Relaxed structures from a DFT study of Ti-Si divacancy in TiSi2 (Cmcm)

They can include metastable forms and reference structures, such as a clean host or a free molecule. Learned potentials proposed many of the starting structures, and made any amorphous part.

A periodic cell (Si71Ti35), relaxed in r2SCAN:
106
Lattice="10.5808 0 0 0 0 10.6955 0 -13.514 0" pbc="T T T"
Ti 10.54 -1.383 0.835
Si 5.261 -12.789 0.9
Si 8.81 -12.712 0.881
Si 0.012 -10.152 0.891
Si 3.52 -10.146 0.894
Si 7.054 -10.138 0.889
Ti 1.764 -8.134 0.888
Ti 5.292 -8.137 0.889
Ti 8.82 -8.142 0.889
Si 3.525 -5.97 0.891
Si 0.01 -5.933 0.887
Si 7.05 -5.944 0.891
Si 8.819 -3.371 0.889
Si 1.791 -3.275 0.901
Si 5.272 -3.323 0.896
Ti 7.032 -1.387 0.905
Si 1.785 -12.948 1
Si 3.521 -3.248 2.64
Si 5.087 -0.904 2.591
Ti 3.559 -12.088 2.679
Ti 7.066 -12.113 2.666
Ti 10.575 -12.125 2.654
Si 1.766 -10.147 2.667
Si 5.292 -10.129 2.669
Si 8.818 -10.132 2.671
Si 0.003 -7.531 2.667
Si 3.527 -7.546 2.677
Si 7.056 -7.539 2.668
Ti 1.771 -5.356 2.668
Ti 8.822 -5.363 2.671
Ti 5.281 -5.344 2.666
Si 7.06 -3.377 2.668
Si 0.032 -3.309 2.661
Si 8.852 -0.771 2.668
Si 1.784 -12.984 4.285
Si 5.301 -12.802 4.42
Si 0.012 -10.16 4.445
Si 3.526 -10.158 4.449
Si 8.823 -3.378 4.447
Si 1.772 -3.34 4.423
Ti 7.048 -1.389 4.434
Si 8.82 -12.725 4.459
Si 7.052 -10.146 4.452
Ti 1.765 -8.141 4.451
Ti 5.292 -8.138 4.456
Ti 8.822 -8.146 4.454
Si 0.005 -5.956 4.454
Si 7.053 -5.962 4.451
Si 3.525 -5.945 4.45
Si 5.291 -3.389 4.461
Ti 3.556 -1.407 4.526
Ti 10.549 -1.39 4.494
Ti 0.026 -12.134 6.219
Ti 3.517 -12.139 6.229
Ti 7.05 -12.126 6.238
Si 1.769 -10.148 6.227
Si 5.283 -10.141 6.235
Si 8.823 -10.137 6.234
Si 0.007 -7.543 6.235
Si 3.525 -7.535 6.236
Si 7.054 -7.546 6.237
Ti 1.763 -5.372 6.234
Ti 5.295 -5.373 6.242
Ti 8.817 -5.363 6.239
Si 0.01 -3.364 6.231
Si 3.524 -3.382 6.233
Si 7.052 -3.365 6.234
Si 1.759 -0.756 6.232
Si 5.302 -0.79 6.247
Si 8.805 -0.798 6.245
Si 5.285 -12.772 8.05
Si 8.825 -12.714 8.014
Si 0.005 -10.159 8.017
Si 3.523 -10.165 8.024
Si 7.053 -10.148 8.02
Ti 1.767 -8.151 8.02
Ti 5.289 -8.151 8.02
Ti 8.819 -8.148 8.017
Si 0.007 -5.966 8.021
Si 3.523 -5.954 8.024
Si 7.052 -5.965 8.022
Si 1.766 -3.391 8.013
Si 5.288 -3.391 8.017
Si 8.82 -3.383 8.024
Ti 0.005 -1.385 8.03
Ti 3.519 -1.402 8.006
Ti 7.043 -1.382 8.033
Si 1.761 -12.784 8.062
Ti 0.008 -12.121 9.811
Ti 3.507 -12.139 9.822
Ti 7.057 -12.118 9.807
Si 1.76 -10.141 9.813
Si 5.286 -10.137 9.811
Si 8.822 -10.137 9.799
Si 0.006 -7.536 9.807
Si 3.525 -7.544 9.799
Si 7.053 -7.539 9.806
Ti 8.816 -5.368 9.799
Ti 1.775 -5.339 9.811
Ti 5.282 -5.346 9.808
Si 7.056 -3.365 9.808
Si 10.579 -3.366 9.804
Si 3.526 -3.285 9.829
Si 8.798 -0.775 9.796
Si 1.881 -0.879 9.906
Si 5.171 -0.862 9.87

A periodic cell (Si71Ti35), relaxed in r2SCAN:
106
Lattice="10.5808 0 0 0 0 10.6955 0 -13.514 0" pbc="T T T"
Si 5.295 -12.736 0.886
Si 8.815 -12.736 0.886
Si 0.008 -10.149 0.901
Si 3.52 -10.149 0.901
Si 7.055 -10.14 0.886
Ti 5.297 -8.154 0.899
Ti 8.812 -8.154 0.899
Ti 1.764 -8.137 0.88
Si 7.054 -5.982 0.891
Si 1.764 -3.444 0.937
Si 5.29 -3.384 0.897
Si 8.819 -3.384 0.897
Ti 3.555 -1.409 0.856
Ti 7.055 -1.391 0.902
Ti 10.555 -1.409 0.856
Si 0.118 -5.864 0.953
Si 3.41 -5.865 0.953
Si 1.764 -13.02 1.099
Ti 3.565 -12.112 2.673
Ti 7.055 -12.13 2.673
Ti 10.544 -12.112 2.673
Si 1.764 -10.142 2.673
Si 5.292 -10.131 2.673
Si 8.818 -10.131 2.673
Si 7.054 -7.559 2.673
Si 0.033 -7.468 2.673
Si 3.495 -7.469 2.673
Ti 5.278 -5.365 2.673
Ti 8.831 -5.366 2.673
Si 0.036 -3.382 2.673
Si 3.493 -3.381 2.673
Si 7.055 -3.379 2.673
Si 5.244 -0.8 2.673
Si 8.866 -0.8 2.673
Si 1.764 -13.02 4.247
Si 0.008 -10.15 4.445
Si 3.521 -10.15 4.445
Ti 5.297 -8.154 4.447
Ti 8.812 -8.154 4.447
Si 0.118 -5.864 4.394
Si 3.41 -5.865 4.393
Si 1.764 -3.444 4.411
Si 5.29 -3.384 4.449
Si 8.819 -3.384 4.449
Ti 7.055 -1.391 4.444
Si 5.295 -12.736 4.46
Si 8.815 -12.736 4.46
Si 7.055 -10.14 4.46
Ti 1.764 -8.137 4.466
Si 7.054 -5.982 4.455
Ti 3.555 -1.409 4.49
Ti 10.555 -1.409 4.49
Ti 0.022 -12.136 6.217
Ti 3.506 -12.136 6.217
Ti 7.055 -12.128 6.247
Si 1.764 -10.13 6.218
Si 5.281 -10.133 6.236
Si 8.828 -10.133 6.236
Si 7.054 -7.553 6.242
Si 3.531 -7.489 6.206
Si 10.578 -7.489 6.206
Ti 5.289 -5.378 6.231
Ti 8.82 -5.378 6.231
Si 0.007 -3.363 6.238
Si 3.521 -3.363 6.238
Si 7.054 -3.375 6.231
Si 1.764 -0.77 6.219
Si 5.295 -0.798 6.241
Si 8.815 -0.798 6.241
Ti 1.764 -5.358 6.263
Si 1.764 -12.728 8.021
Si 5.272 -12.725 8.021
Si 8.837 -12.725 8.021
Si 0.01 -10.152 8.021
Si 3.519 -10.152 8.021
Si 7.055 -10.145 8.021
Ti 5.285 -8.153 8.021
Ti 8.824 -8.153 8.021
Ti 1.764 -8.141 8.021
Si 3.539 -5.975 8.021
Si 7.054 -5.965 8.021
Si 10.569 -5.975 8.021
Si 1.764 -3.372 8.021
Si 5.286 -3.395 8.021
Si 8.823 -3.395 8.021
Ti 0.006 -1.389 8.021
Ti 3.522 -1.389 8.021
Ti 7.055 -1.398 8.021
Ti 0.022 -12.136 9.825
Ti 3.506 -12.136 9.825
Ti 7.055 -12.128 9.794
Si 1.764 -10.13 9.823
Si 5.281 -10.133 9.805
Si 8.828 -10.133 9.805
Si 7.054 -7.553 9.799
Si 3.531 -7.489 9.836
Si 10.578 -7.489 9.835
Ti 1.764 -5.358 9.779
Ti 5.289 -5.378 9.81
Ti 8.82 -5.378 9.81
Si 0.007 -3.363 9.804
Si 3.521 -3.363 9.804
Si 7.055 -3.375 9.811
Si 1.764 -0.77 9.822
Si 5.295 -0.798 9.8
Si 8.815 -0.798 9.801

A periodic cell (Si71Ti35), relaxed in r2SCAN:
106
Lattice="10.5808 0 0 0 0 10.6955 0 -13.514 0" pbc="T T T"
Ti 1.776 -8.148 0.843
Si 8.807 -12.737 0.882
Si 5.181 -12.626 0.944
Si 7.052 -10.146 0.903
Ti 5.3 -8.158 0.896
Ti 8.823 -8.154 0.894
Si 0.016 -6.021 0.915
Si 3.526 -6.018 0.911
Si 7.057 -5.98 0.893
Si 1.764 -3.375 0.9
Si 5.293 -3.38 0.9
Si 8.82 -3.383 0.89
Ti 3.528 -1.376 0.882
Ti 7.057 -1.395 0.899
Ti 10.576 -1.385 0.898
Si 1.866 -12.549 0.962
Si 0.086 -10.177 0.963
Si 3.461 -10.219 0.963
Ti 10.532 -12.174 2.673
Ti 7.039 -12.125 2.673
Si 5.193 -10.223 2.673
Si 8.842 -10.151 2.673
Si 0.065 -7.675 2.673
Si 3.486 -7.667 2.673
Si 7.059 -7.564 2.673
Ti 1.771 -5.367 2.673
Ti 5.292 -5.369 2.673
Ti 8.825 -5.368 2.673
Si 0.005 -3.372 2.673
Si 3.529 -3.362 2.673
Si 7.054 -3.379 2.673
Si 8.81 -0.788 2.673
Si 1.799 -0.663 2.673
Si 5.258 -0.711 2.673
Si 5.181 -12.626 4.403
Si 1.866 -12.549 4.384
Si 0.087 -10.177 4.383
Si 3.462 -10.219 4.383
Si 7.052 -10.146 4.443
Ti 5.3 -8.158 4.45
Si 0.016 -6.021 4.431
Si 3.527 -6.018 4.435
Si 1.764 -3.375 4.447
Si 5.293 -3.38 4.446
Ti 7.057 -1.395 4.447
Ti 10.576 -1.386 4.448
Si 8.807 -12.737 4.464
Ti 8.823 -8.154 4.452
Ti 1.776 -8.148 4.503
Si 7.057 -5.98 4.454
Si 8.82 -3.383 4.456
Ti 3.528 -1.376 4.465
Ti 7.051 -12.13 6.235
Ti 10.577 -12.138 6.242
Si 1.757 -10.129 6.236
Si 5.261 -10.122 6.206
Si 8.845 -10.137 6.195
Si 3.539 -7.563 6.243
Si 7.059 -7.551 6.233
Si 0 -7.549 6.245
Ti 1.771 -5.361 6.238
Ti 5.289 -5.361 6.234
Ti 8.825 -5.364 6.234
Si 0.007 -3.361 6.232
Si 3.528 -3.353 6.229
Si 7.053 -3.366 6.237
Si 8.816 -0.796 6.244
Si 1.762 -0.703 6.194
Si 5.293 -0.73 6.211
Ti 3.524 -12.111 6.265
Si 1.75 -12.725 8.021
Si 5.303 -12.723 8.021
Si 8.812 -12.716 8.021
Si 10.577 -10.153 8.021
Si 3.535 -10.13 8.021
Si 7.058 -10.146 8.021
Ti 8.818 -8.155 8.021
Ti 1.763 -8.148 8.021
Ti 5.303 -8.145 8.021
Si 0.006 -5.961 8.021
Si 3.532 -5.972 8.021
Si 7.058 -5.97 8.021
Si 1.769 -3.375 8.021
Si 5.285 -3.377 8.021
Si 8.82 -3.383 8.021
Ti 0.01 -1.386 8.021
Ti 3.526 -1.367 8.021
Ti 7.047 -1.387 8.021
Ti 3.524 -12.111 9.777
Ti 7.051 -12.13 9.807
Ti 10.577 -12.138 9.8
Si 1.757 -10.129 9.805
Si 5.261 -10.122 9.836
Si 8.845 -10.137 9.847
Si 3.539 -7.563 9.799
Si 7.059 -7.551 9.808
Si 0 -7.549 9.797
Ti 1.771 -5.361 9.804
Ti 5.289 -5.361 9.807
Ti 8.825 -5.364 9.808
Si 0.007 -3.361 9.81
Si 3.528 -3.353 9.813
Si 7.053 -3.366 9.804
Si 8.816 -0.796 9.797
Si 1.762 -0.703 9.848
Si 5.293 -0.73 9.831

A periodic cell (Si71Ti35), relaxed in r2SCAN:
106
Lattice="10.5808 0 0 0 0 10.6955 0 -13.514 0" pbc="T T T"
Si 5.295 -12.699 0.877
Si 8.814 -12.699 0.877
Si 1.764 -12.613 0.904
Si 7.054 -10.139 0.89
Ti 5.271 -8.154 0.906
Ti 8.838 -8.154 0.906
Si 0.039 -6.083 0.919
Si 3.489 -6.084 0.919
Si 7.054 -5.962 0.89
Si 1.764 -3.384 0.894
Si 5.287 -3.382 0.893
Si 8.821 -3.382 0.893
Ti 0.003 -1.374 0.887
Ti 3.525 -1.374 0.887
Ti 7.054 -1.388 0.888
Si 0.08 -10.108 0.968
Si 3.447 -10.108 0.968
Si 0.195 -7.767 2.6
Si 3.332 -7.767 2.6
Ti 3.58 -12.146 2.662
Ti 7.054 -12.126 2.673
Ti 10.528 -12.146 2.662
Si 5.276 -10.134 2.679
Si 8.832 -10.134 2.679
Si 7.054 -7.529 2.673
Ti 1.764 -5.357 2.685
Ti 5.295 -5.357 2.662
Ti 8.813 -5.357 2.662
Si 3.529 -3.369 2.667
Si 7.054 -3.375 2.673
Si 10.58 -3.369 2.667
Si 5.292 -0.767 2.665
Si 8.816 -0.767 2.665
Si 1.764 -0.731 2.668
Si 1.764 -12.61 4.423
Si 0.08 -10.135 4.367
Si 3.448 -10.135 4.367
Ti 5.292 -8.142 4.44
Ti 8.817 -8.142 4.44
Si 0.002 -6.069 4.399
Si 3.525 -6.069 4.399
Si 1.764 -3.389 4.449
Si 5.298 -12.72 4.459
Si 8.81 -12.72 4.459
Si 7.054 -10.138 4.452
Ti 1.764 -8.118 4.539
Si 7.054 -5.968 4.464
Si 5.287 -3.39 4.451
Si 8.821 -3.39 4.451
Ti 0.005 -1.378 4.452
Ti 3.523 -1.378 4.452
Ti 7.054 -1.39 4.454
Ti 3.533 -12.128 6.238
Ti 7.054 -12.118 6.239
Ti 10.575 -12.128 6.238
Si 1.764 -10.136 6.224
Si 5.251 -10.123 6.208
Si 8.858 -10.122 6.208
Si 7.054 -7.562 6.235
Si 3.548 -7.54 6.246
Si 10.56 -7.54 6.246
Ti 1.764 -5.374 6.244
Ti 5.283 -5.364 6.236
Ti 8.826 -5.364 6.236
Si 0.006 -3.372 6.233
Si 3.522 -3.372 6.233
Si 7.054 -3.376 6.236
Si 5.287 -0.791 6.237
Si 8.821 -0.791 6.237
Si 1.764 -0.736 6.215
Si 1.764 -12.698 8.018
Si 5.289 -12.721 8.018
Si 8.819 -12.721 8.018
Si 0.006 -10.152 8.022
Si 3.521 -10.152 8.022
Si 7.054 -10.141 8.023
Ti 1.764 -8.163 8.004
Ti 5.291 -8.143 8.029
Ti 8.817 -8.143 8.029
Si 7.054 -5.975 8.019
Si 1.764 -3.398 8.025
Si 5.286 -3.391 8.021
Si 8.822 -3.391 8.021
Ti 0.008 -1.384 8.019
Ti 3.52 -1.384 8.019
Ti 7.054 -1.39 8.017
Si 3.532 -6.021 8.055
Si 10.576 -6.021 8.055
Ti 0 -12.119 9.792
Ti 3.527 -12.119 9.792
Ti 7.054 -12.121 9.792
Si 5.256 -10.13 9.842
Si 8.852 -10.13 9.842
Si 7.054 -7.542 9.811
Ti 1.764 -5.368 9.8
Ti 5.292 -5.361 9.82
Ti 8.816 -5.361 9.82
Si 0.001 -3.37 9.813
Si 3.527 -3.37 9.813
Si 7.054 -3.378 9.799
Si 5.289 -0.781 9.802
Si 8.819 -0.781 9.802
Si 1.764 -0.745 9.816
Si 1.764 -10.008 9.911
Si 0.103 -7.638 9.857
Si 3.424 -7.638 9.857

A periodic cell (Si71Ti35), relaxed in r2SCAN:
106
Lattice="10.5808 0 0 0 0 10.6955 0 -13.514 0" pbc="T T T"
Ti 3.564 -1.384 0.84
Ti 10.552 -1.396 0.847
Si 5.305 -12.729 0.882
Si 8.805 -12.724 0.879
Si 0.018 -10.156 0.898
Si 3.52 -10.137 0.899
Si 7.053 -10.145 0.893
Ti 8.82 -8.151 0.89
Ti 1.763 -8.134 0.894
Ti 5.295 -8.139 0.889
Si 0.006 -5.962 0.891
Si 3.526 -5.972 0.891
Si 7.053 -5.966 0.891
Si 5.287 -3.375 0.89
Si 8.817 -3.38 0.889
Si 1.767 -3.337 0.904
Ti 7.046 -1.391 0.902
Si 1.758 -13.018 1.091
Ti 3.563 -12.097 2.643
Ti 7.049 -12.128 2.682
Ti 10.537 -12.117 2.666
Si 1.772 -10.153 2.68
Si 5.292 -10.118 2.67
Si 8.818 -10.127 2.682
Si 0.005 -7.551 2.675
Si 3.528 -7.565 2.677
Si 7.053 -7.548 2.675
Ti 1.766 -5.369 2.673
Ti 5.288 -5.367 2.674
Ti 8.82 -5.369 2.672
Si 7.051 -3.373 2.673
Si 0.022 -3.322 2.67
Si 3.507 -3.313 2.673
Si 8.856 -0.785 2.667
Si 5.254 -0.714 2.707
Si 1.766 -13 4.232
Si 8.819 -3.375 4.448
Si 1.758 -3.337 4.438
Ti 7.058 -1.395 4.448
Si 8.803 -12.742 4.461
Si 5.159 -12.608 4.532
Si 3.532 -10.258 4.491
Si 0.019 -10.166 4.457
Si 7.06 -10.144 4.461
Ti 1.774 -8.163 4.459
Ti 5.284 -8.166 4.462
Ti 8.822 -8.147 4.455
Si 0.007 -5.972 4.459
Si 3.525 -5.965 4.45
Si 7.053 -5.974 4.458
Si 5.289 -3.373 4.457
Ti 3.546 -1.383 4.476
Ti 10.55 -1.393 4.495
Ti 0.014 -12.137 6.23
Ti 7.043 -12.122 6.246
Si 1.797 -10.216 6.236
Si 5.269 -10.194 6.242
Si 8.827 -10.139 6.239
Si 0.012 -7.572 6.238
Si 7.051 -7.57 6.237
Si 3.526 -7.542 6.238
Ti 1.766 -5.375 6.236
Ti 5.289 -5.374 6.237
Ti 8.818 -5.375 6.237
Si 0.008 -3.372 6.232
Si 3.521 -3.357 6.232
Si 7.053 -3.373 6.233
Si 8.806 -0.807 6.241
Si 1.793 -0.666 6.233
Si 5.262 -0.71 6.237
Si 1.887 -12.596 7.947
Si 8.829 -12.741 8.02
Si 5.166 -12.634 7.964
Si 0.004 -10.159 8.021
Si 3.529 -10.245 8
Si 7.06 -10.145 8.02
Ti 1.774 -8.177 8.016
Ti 5.286 -8.167 8.018
Ti 8.82 -8.149 8.024
Si 0.006 -5.979 8.016
Si 3.525 -5.971 8.023
Si 7.053 -5.979 8.017
Si 1.761 -3.382 8.013
Si 5.29 -3.383 8.012
Si 8.82 -3.385 8.021
Ti -0.001 -1.4 8.009
Ti 3.519 -1.383 8.027
Ti 7.059 -1.396 8.008
Ti 0.02 -12.137 9.817
Ti 3.512 -12.118 9.845
Ti 7.053 -12.128 9.79
Si 1.767 -10.134 9.825
Si 5.284 -10.126 9.812
Si 8.827 -10.136 9.801
Si 3.525 -7.559 9.801
Si 0.008 -7.549 9.803
Si 7.054 -7.55 9.802
Ti 1.766 -5.372 9.8
Ti 5.291 -5.37 9.8
Ti 8.817 -5.372 9.803
Si 0.006 -3.364 9.801
Si 3.524 -3.358 9.797
Si 7.053 -3.365 9.801
Si 8.807 -0.801 9.798
Si 1.756 -0.686 9.774
Si 5.305 -0.735 9.765

A periodic cell (Si71Ti35), relaxed in r2SCAN:
106
Lattice="10.5808 0 0 0 0 10.6955 0 -13.514 0" pbc="T T T"
Ti 3.556 -1.389 0.832
Si 8.804 -12.733 0.883
Si 0.007 -10.156 0.9
Si 3.526 -10.247 0.926
Si 7.056 -10.146 0.893
Ti 1.775 -8.169 0.897
Ti 5.281 -8.17 0.895
Ti 8.819 -8.146 0.887
Si 0.011 -5.975 0.896
Si 3.528 -5.962 0.887
Si 7.056 -5.972 0.896
Si 5.295 -3.373 0.896
Si 8.828 -3.368 0.89
Si 1.774 -3.339 0.909
Ti 7.066 -1.395 0.913
Ti 10.574 -1.38 0.861
Si 5.157 -12.635 0.958
Si 1.851 -12.899 1.108
Ti 7.035 -12.122 2.673
Ti 10.544 -12.106 2.673
Si 1.789 -10.243 2.673
Si 5.266 -10.195 2.673
Si 8.81 -10.131 2.673
Si 0.011 -7.577 2.673
Si 7.05 -7.567 2.673
Si 3.527 -7.54 2.673
Ti 1.771 -5.37 2.673
Ti 5.292 -5.368 2.673
Ti 8.829 -5.362 2.673
Si 7.057 -3.381 2.673
Si 0.035 -3.325 2.673
Si 3.511 -3.308 2.673
Si 8.868 -0.781 2.673
Si 5.219 -0.728 2.673
Si 1.851 -12.9 4.238
Si 5.157 -12.635 4.388
Si 0.006 -10.156 4.446
Si 3.526 -10.247 4.42
Ti 1.775 -8.169 4.448
Si 0.011 -5.975 4.449
Si 7.056 -5.972 4.449
Si 5.295 -3.373 4.45
Si 1.774 -3.339 4.437
Ti 7.066 -1.395 4.433
Si 8.804 -12.733 4.463
Si 7.056 -10.146 4.453
Ti 5.281 -8.17 4.451
Ti 8.819 -8.146 4.459
Si 3.528 -5.962 4.459
Si 8.828 -3.368 4.456
Ti 3.556 -1.389 4.514
Ti 10.574 -1.38 4.485
Ti 0.009 -12.134 6.223
Ti 3.505 -12.126 6.241
Ti 7.045 -12.128 6.235
Si 1.766 -10.143 6.226
Si 5.28 -10.129 6.242
Si 8.82 -10.133 6.232
Si 3.526 -7.562 6.233
Si 0.008 -7.549 6.236
Si 7.053 -7.548 6.236
Ti 1.769 -5.368 6.237
Ti 5.295 -5.37 6.238
Ti 8.823 -5.368 6.238
Si 0.01 -3.359 6.232
Si 3.531 -3.358 6.236
Si 7.056 -3.363 6.232
Si 8.815 -0.792 6.244
Si 1.759 -0.714 6.208
Si 5.309 -0.729 6.213
Si 1.748 -12.72 8.021
Si 5.282 -12.722 8.021
Si 8.82 -12.714 8.021
Si 0.011 -10.155 8.021
Si 3.521 -10.145 8.021
Si 7.051 -10.148 8.021
Ti 1.764 -8.152 8.021
Ti 8.819 -8.154 8.021
Ti 5.293 -8.148 8.021
Si 0.007 -5.968 8.021
Si 3.528 -5.98 8.021
Si 7.057 -5.968 8.021
Si 1.77 -3.377 8.021
Si 5.294 -3.38 8.021
Si 8.823 -3.384 8.021
Ti 0.009 -1.391 8.021
Ti 3.526 -1.383 8.021
Ti 7.054 -1.39 8.021
Ti 0.009 -12.134 9.818
Ti 3.505 -12.126 9.8
Ti 7.045 -12.128 9.806
Si 1.766 -10.143 9.816
Si 5.28 -10.129 9.8
Si 8.82 -10.133 9.81
Si 3.526 -7.562 9.808
Si 0.008 -7.549 9.805
Si 7.053 -7.548 9.806
Ti 1.769 -5.368 9.804
Ti 5.295 -5.37 9.803
Ti 8.823 -5.368 9.804
Si 0.01 -3.359 9.809
Si 3.531 -3.358 9.806
Si 7.056 -3.363 9.809
Si 8.815 -0.791 9.798
Si 1.759 -0.714 9.833
Si 5.309 -0.728 9.828

A periodic cell (Si71Ti35), relaxed in r2SCAN:
106
Lattice="10.5808 0 0 0 0 10.6955 0 -13.514 0" pbc="T T T"
Ti 10.506 -1.374 0.749
Si 1.759 -12.902 0.946
Si 5.252 -12.777 0.889
Si 8.8 -12.768 0.907
Si 0.001 -10.158 0.89
Si 3.52 -10.159 0.892
Si 7.054 -10.14 0.892
Ti 1.763 -8.145 0.892
Ti 5.286 -8.138 0.892
Ti 8.82 -8.139 0.891
Si 3.526 -5.976 0.893
Si 7.049 -5.95 0.896
Si 0.003 -5.948 0.89
Si 8.805 -3.387 0.872
Si 1.78 -3.298 0.864
Si 5.275 -3.319 0.892
Ti 7.033 -1.379 0.915
Si 5.125 -0.852 2.613
Ti 3.532 -12.129 2.694
Ti 7.053 -12.102 2.673
Ti 10.575 -12.13 2.652
Si 1.763 -10.155 2.673
Si 5.288 -10.143 2.667
Si 8.819 -10.143 2.678
Si 0.005 -7.545 2.666
Si 3.521 -7.544 2.679
Si 7.054 -7.548 2.673
Ti 1.763 -5.336 2.673
Ti 5.276 -5.341 2.668
Ti 8.832 -5.34 2.677
Si 7.053 -3.368 2.673
Si 3.558 -3.285 2.663
Si 10.549 -3.284 2.683
Ti 1.764 -1.327 2.672
Si 8.981 -0.851 2.732
Si 1.769 -12.903 4.399
Si 5.307 -12.768 4.438
Si 7.059 -5.95 4.449
Ti 7.073 -1.379 4.431
Si 8.855 -12.778 4.457
Si 0.007 -10.159 4.453
Si 3.526 -10.157 4.455
Si 7.053 -10.14 4.453
Ti 1.763 -8.145 4.453
Ti 5.287 -8.139 4.454
Ti 8.821 -8.139 4.453
Si 0 -5.976 4.453
Si 3.523 -5.948 4.455
Si 5.302 -3.388 4.473
Si 1.746 -3.298 4.482
Si 8.833 -3.317 4.453
Ti 3.601 -1.375 4.597
Ti 0.019 -12.135 6.238
Ti 3.535 -12.131 6.244
Ti 7.049 -12.109 6.229
Si 1.77 -10.145 6.233
Si 5.289 -10.138 6.242
Si 8.817 -10.136 6.23
Si 0.004 -7.548 6.241
Si 3.522 -7.536 6.238
Si 7.053 -7.54 6.235
Ti 5.295 -5.374 6.244
Ti 1.751 -5.342 6.221
Ti 8.825 -5.348 6.233
Si 7.055 -3.365 6.238
Si 10.575 -3.278 6.218
Si 1.654 -0.855 6.184
Si 8.927 -0.876 6.17
Si 3.54 -3.39 6.252
Si 5.337 -0.769 6.264
Si 1.763 -12.812 8.021
Si 8.808 -12.764 7.979
Si -0.001 -10.159 8.014
Si 3.527 -10.159 8.027
Si 7.054 -10.144 8.02
Ti 1.763 -8.151 8.02
Ti 5.289 -8.143 8.024
Ti 8.818 -8.144 8.017
Si 0.009 -5.953 8.018
Si 3.517 -5.953 8.023
Si 7.054 -5.962 8.02
Si 1.763 -3.39 8.021
Si 5.294 -3.389 8.018
Si 8.813 -3.388 8.023
Ti 0.003 -1.389 8.035
Ti 3.523 -1.39 8.007
Ti 7.053 -1.378 8.021
Si 5.299 -12.764 8.062
Ti 3.508 -12.134 9.803
Ti 7.058 -12.109 9.813
Ti 10.572 -12.132 9.797
Si 1.756 -10.145 9.808
Si 5.29 -10.136 9.811
Si 8.818 -10.138 9.799
Si 0.004 -7.536 9.802
Si 3.522 -7.548 9.799
Si 7.054 -7.54 9.806
Ti 8.812 -5.374 9.796
Ti 1.776 -5.342 9.82
Ti 5.282 -5.348 9.808
Si 7.053 -3.364 9.803
Si 10.567 -3.389 9.79
Si 3.532 -3.28 9.822
Si 8.77 -0.769 9.777
Si 1.872 -0.856 9.858
Si 5.179 -0.876 9.871

A periodic cell (Si71Ti35), relaxed in r2SCAN:
106
Lattice="10.5808 0 0 0 0 10.6955 0 -13.514 0" pbc="T T T"
Si 3.692 -10.314 0.734
Si 8.811 -12.718 0.869
Si 1.877 -12.575 0.927
Si 5.179 -12.622 0.912
Si 7.049 -10.157 0.891
Si 10.569 -10.114 0.92
Ti 5.287 -8.174 0.884
Ti 8.808 -8.151 0.888
Si 0.043 -6.112 0.939
Si 3.495 -6.053 0.89
Si 7.047 -5.967 0.889
Si 1.764 -3.375 0.894
Si 5.297 -3.376 0.892
Si 8.826 -3.375 0.885
Ti 0.012 -1.362 0.897
Ti 3.526 -1.365 0.87
Ti 7.062 -1.393 0.891
Ti 2.028 -10.051 2.492
Si 0.191 -7.84 2.582
Si 3.408 -7.621 2.638
Ti 7.019 -12.126 2.666
Ti 10.558 -12.117 2.654
Si 5.174 -10.213 2.685
Si 8.788 -10.14 2.682
Si 7.053 -7.548 2.672
Ti 1.77 -5.355 2.69
Ti 5.291 -5.37 2.661
Ti 8.809 -5.357 2.657
Si 0.003 -3.37 2.662
Si 3.533 -3.362 2.662
Si 7.056 -3.375 2.668
Si 8.823 -0.773 2.659
Si 1.807 -0.675 2.679
Si 5.258 -0.699 2.656
Si 8.812 -12.732 4.449
Si 5.182 -12.632 4.406
Si 1.901 -12.47 4.354
Si 0.077 -10.166 4.386
Si 7.054 -10.144 4.442
Ti 5.303 -8.157 4.449
Ti 8.824 -8.148 4.438
Si 0.006 -6.099 4.375
Si 3.526 -6.038 4.432
Si 1.764 -3.381 4.441
Si 5.294 -3.382 4.44
Si 8.826 -3.386 4.447
Ti 0.003 -1.378 4.434
Ti 7.059 -1.391 4.434
Si 3.519 -10.244 4.521
Ti 1.775 -8.16 4.532
Si 7.055 -5.967 4.452
Ti 3.525 -1.363 4.455
Ti 7.066 -12.133 6.22
Ti 10.579 -12.138 6.222
Si 5.3 -10.128 6.25
Si 8.857 -10.131 6.198
Si 7.065 -7.551 6.226
Si 10.566 -7.543 6.248
Ti 1.764 -5.394 6.237
Ti 5.288 -5.363 6.233
Ti 8.831 -5.372 6.226
Si 0.012 -3.372 6.223
Si 3.522 -3.367 6.226
Si 7.058 -3.371 6.228
Si 5.303 -0.755 6.198
Si 8.826 -0.802 6.227
Si 1.764 -0.686 6.176
Ti 3.545 -12.127 6.291
Si 1.746 -10.145 6.289
Si 3.561 -7.563 6.251
Si 5.331 -12.751 8.003
Si 1.738 -12.72 8.009
Si 8.83 -12.73 8.008
Si 0.005 -10.162 8.028
Si 3.538 -10.132 8.017
Si 7.105 -10.149 7.986
Ti 1.766 -8.163 8.024
Ti 5.309 -8.136 8.017
Ti 8.826 -8.144 8.022
Si 7.064 -5.963 8.011
Si 1.771 -3.389 8.02
Si 5.291 -3.385 8.014
Si 8.827 -3.395 8.015
Ti 0.017 -1.397 8.008
Ti 3.529 -1.379 8.007
Ti 7.06 -1.393 8.008
Si 3.536 -6.027 8.053
Si 10.58 -6.016 8.05
Ti 3.557 -12.15 9.705
Si 5.355 -10.126 9.733
Ti 7.07 -12.137 9.786
Ti 10.579 -12.132 9.791
Si 8.824 -10.132 9.821
Si 7.054 -7.529 9.8
Ti 1.765 -5.371 9.799
Ti 5.299 -5.357 9.809
Ti 8.821 -5.364 9.82
Si 0.007 -3.369 9.81
Si 3.53 -3.364 9.806
Si 7.058 -3.374 9.795
Si 5.309 -0.751 9.821
Si 8.828 -0.798 9.794
Si 1.764 -0.725 9.817
Si 1.768 -10.045 9.923
Si 3.438 -7.652 9.861
Si 0.09 -7.637 9.857
